Relaxed surfaces of TlAsF8 (P1)

Miller indices refer to the conventional cell with roughly a = 5.2 Å, b = 5.7 Å, c = 10.7 Å, alpha = 95.2°, beta = 78.0°, gamma = 90.0°. A slab's termination, or an adsorbate's site, needn't be the most stable one. Unless it was free, the lattice is the bulk crystal's, which may come from another functional.

A (001) slab (2 As, 16 F and 2 Tl atoms), relaxed in r2SCAN+rVV10 with the first 6 atoms held:
20
Lattice="5.1968 0 0 0.0029 5.8315 0 0 0 22.8821" pbc="T T F"
F 2.488 2.914 10.836
Tl 3.264 4.865 10.974
F 5.133 3.757 11.187
F 4.115 0.85 11.602
Tl 0.783 1.949 11.835
F 1.557 0.001 11.982
F 0.639 4.759 7.14
F 4.824 1.218 7.304
F 2.093 0.918 7.621
As 0.66 0.237 8.207
F 4.414 5.344 9.043
F 1.648 5.054 9.344
F 0.637 1.447 9.524
F 3.429 4.367 13.278
F 2.404 2.148 13.465
F 4.834 2.423 13.77
As 3.391 3.16 14.601
F 1.961 3.855 15.178
F 4.428 4.139 15.502
F 3.404 1.857 15.675

A (001) slab (4 As, 32 F and 4 Tl atoms), relaxed in r2SCAN+rVV10 with the first 26 atoms held:
40
Lattice="5.1968 0 0 0.0029 5.8315 0 0 0 33.4652" pbc="T T F"
F 2.488 2.914 10.836
Tl 3.264 4.865 10.974
F 5.133 3.757 11.187
F 4.115 0.85 11.602
Tl 0.783 1.949 11.835
F 1.557 0.001 11.982
F 3.461 4.366 13.263
F 2.413 2.148 13.451
F 4.835 2.414 13.789
As 3.387 3.166 14.593
F 1.945 3.883 15.116
F 4.413 4.149 15.504
F 3.369 1.876 15.682
F 1.649 0.235 17.838
F 2.658 3.765 17.783
F 4.112 5.781 18.181
As 2.677 5.124 18.789
F 1.222 4.426 19.633
F 3.657 4.143 19.96
F 2.643 0.535 20.071
F 4.51 1.976 21.419
Tl 0.09 3.926 21.557
F 1.959 2.819 21.77
F 0.944 5.744 22.185
Tl 2.805 1.011 22.418
F 3.582 4.895 22.565
F 0.639 4.759 7.14
F 4.824 1.218 7.304
F 2.093 0.918 7.621
As 0.66 0.237 8.207
F 4.414 5.344 9.043
F 1.648 5.054 9.344
F 0.637 1.447 9.524
F 0.254 3.429 23.861
F 4.426 1.21 24.048
F 1.66 1.485 24.353
As 0.217 2.221 25.184
F 3.984 2.917 25.761
F 1.253 3.201 26.085
F 0.23 0.919 26.258
